Relaxed point defects in LiBeSb (P63mc)

Each is one defect in a periodic cell, named by the atoms that it adds and removes. Nearby atoms may have rearranged, and its site needn't be the most stable one. Unless it was free, the lattice is the bulk crystal's, which may come from another functional.

One interstitial H atom (Be6HLi6Sb6), relaxed in r2SCAN+rVV10 with the lattice free:
19
Lattice="0.0001 -0.0002 6.9983 6.2229 3.5928 0 -6.2228 3.5928 0.0002" pbc="T T T"
Li -2.1 3.56 1.545
Li 2.034 3.586 1.545
Li -0.054 7.153 1.545
Be -0.106 2.409 2.609
Be 2.034 5.887 2.609
Be -2.048 6.002 2.609
Sb -4.188 4.766 2.936
Sb -0.04 4.766 3.488
Sb 4.109 4.766 3.488
Li 2.034 3.146 5.099
Li -5.897 3.78 5.099
Li -2.48 3.78 5.099
H -4.188 4.766 5.337
Be -0.04 4.766 6.053
Be 4.109 4.766 6.053
Be -4.188 4.766 6.792
Sb -0.14 2.429 6.987
Sb 2.034 5.848 6.987
Sb -2.014 6.021 6.987
